Relaxed structures: amorphous SiO2/HfO2 with an oxide layer of 75% Th and 25% Li

Each slab has the added oxide between SiO2 below and HfO2 above. Learned potentials melted, quenched and relaxed it. DFT then relaxed only its middle, for up to 12 steps.

A slab (Hf24Li2O109Si24Th6), relaxed in r2SCAN:
165
Lattice="10.5 0 0 0 10.5 0 0 0 30" pbc="T T F"
O 0.847 8.879 5.468
O 0.932 1.259 5.683
O 0.265 6.257 5.794
O 2.784 7.264 5.81
Si 1.23 7.497 6.238
Si 0.783 10.255 6.319
O 1.045 3.868 6.388
O 5.348 8.243 6.42
O 8.918 4.305 6.457
O 4.71 5.647 6.548
Si 10.377 4.962 6.701
Si 4.135 7.156 6.667
Si 1.398 2.364 6.812
O 9.794 10.191 6.915
O 8.168 1.87 7.038
O 2.973 2.084 7.114
O 4.761 0.127 7.204
O 6.418 3.913 7.235
O 2.071 10.156 7.337
Si 7.937 3.423 7.412
O 7.31 9.97 7.42
Si 5.804 9.42 7.488
Si 8.584 0.428 7.662
Si 3.33 0.616 7.743
Si 5.347 4.935 7.863
O 1.03 7.616 7.867
O 0.608 2.029 8.193
O 3.703 7.353 8.226
O 10.328 5.417 8.264
O 4.253 4.157 8.772
O 5.888 6.121 8.885
O 8.192 3.64 8.985
Si 0.256 6.779 9.032
O 5.713 8.797 8.992
O 9.165 0.664 9.184
Si 4.938 7.411 9.282
O 3.46 0.611 9.351
Si 10.461 1.529 9.603
O 9.593 7.645 9.704
O 1.29 6.386 10.169
O 2.478 2.883 10.263
Si 3.765 3.872 10.283
O 1.083 0.758 10.482
Si 8.175 3.031 10.516
Si 2.634 1.263 10.591
O 7.211 1.637 10.615
O 9.81 2.631 10.649
O 8.049 9.413 10.616
O 4.818 7.233 10.85
Si 9.007 8.22 11.108
O 5.029 3.451 11.168
O 3.258 5.15 11.168
Si 7.473 0.18 11.424
O 7.841 4.163 11.612
Si 1.948 6.04 11.577
Li 5.339 1.595 11.669
O 8.303 6.989 11.9
O 3.405 1.212 11.977
Th 5.848 5.632 12.018
O 6.06 10.046 11.985
Li 0.58 3.167 12.099
O 10.104 8.903 12.109
O 2.48 7.394 12.244
O 0.918 5.17 12.487
O 8.333 0.671 12.659
Si 5.775 9.074 13.338
O 5.993 7.447 13.4
O 4.173 9.263 13.447
Th 9.296 5.664 13.517
Si 2.879 8.332 13.511
O 5.663 1.919 13.656
O 1.215 2.206 13.66
O 4.61 4.798 13.707
Si 0.101 9.127 13.654
O 1.69 9.406 13.667
Th 3.585 2.614 13.881
O 9.17 2.606 14.231
O 10.094 0.014 14.424
Hf 7.32 1.142 14.354
O 10.343 7.665 14.36
O 6.633 9.784 14.509
Si 10.485 1.652 14.554
O 2.994 7.292 14.739
O 7.561 5.096 14.757
O 10.411 5.105 15.421
Hf 1.515 6.362 15.744
Th 5.168 5.677 15.769
O 2.938 1.699 15.891
O 4.848 3.346 16.101
O 7.624 1.829 16.186
O 0.111 1.858 16.186
Th 8.692 3.662 16.441
O 2.968 5.322 16.435
Si 4.162 2.095 16.83
O 5.827 7.407 17.034
O 5.107 0.803 17.079
O 1.135 7.664 17.112
O 6.78 4.568 17.487
Th 0.051 0.659 18.115
O 9.201 2.433 18.523
O 4.005 2.521 18.507
O 9.341 9.115 18.571
O 9.707 5.965 18.65
Hf 0.307 7.654 18.838
O 4.135 9.181 18.76
O 4.674 5.754 18.905
Hf 5.586 7.68 18.889
Hf 5.263 0.481 18.981
Hf 5.712 3.937 18.985
O 1.274 9.537 19.324
O 6.61 9.608 19.391
O 1.395 1.619 19.468
O 6.49 1.994 19.55
O 1.937 7.227 20.015
O 7.263 7.245 19.952
O 1.951 4.277 20.118
O 7.21 4.313 20.201
Hf 2.825 2.549 20.304
Hf 8.359 2.48 20.299
Hf 3.221 5.725 20.345
Hf 8.648 5.747 20.274
Hf 2.913 9.106 20.303
Hf 8.326 9.123 20.272
O 9.147 0.536 20.64
O 3.987 0.556 20.661
O 4.444 3.973 20.809
O 4.354 7.576 20.825
O 9.673 7.583 20.821
O 9.606 4.004 20.88
O 3.12 2.298 22.444
O 8.367 2.296 22.441
O 3.115 5.79 22.446
O 8.365 5.79 22.448
O 3.119 9.289 22.447
O 8.367 9.287 22.446
O 0.393 2.293 22.641
O 5.644 2.292 22.636
O 0.391 5.792 22.649
O 5.642 5.79 22.643
O 0.393 9.289 22.644
O 5.643 9.29 22.641
Hf 4.531 0.542 22.93
Hf 9.781 0.541 22.928
Hf 4.527 4.041 22.929
Hf 9.778 4.041 22.933
Hf 4.528 7.539 22.93
Hf 9.778 7.541 22.936
Hf 1.865 2.292 24.028
Hf 7.115 2.292 24.025
Hf 1.864 5.79 24.033
Hf 7.113 5.79 24.031
Hf 1.864 9.29 24.031
Hf 7.113 9.289 24.029
O 3.158 0.543 24.4
O 8.407 0.544 24.395
O 3.156 4.041 24.402
O 8.407 4.04 24.405
O 3.155 7.54 24.401
O 8.405 7.541 24.406
O 0.718 0.542 24.454
O 5.968 0.543 24.454
O 0.715 4.039 24.46
O 5.965 4.04 24.454
O 0.715 7.543 24.464
O 5.965 7.542 24.457
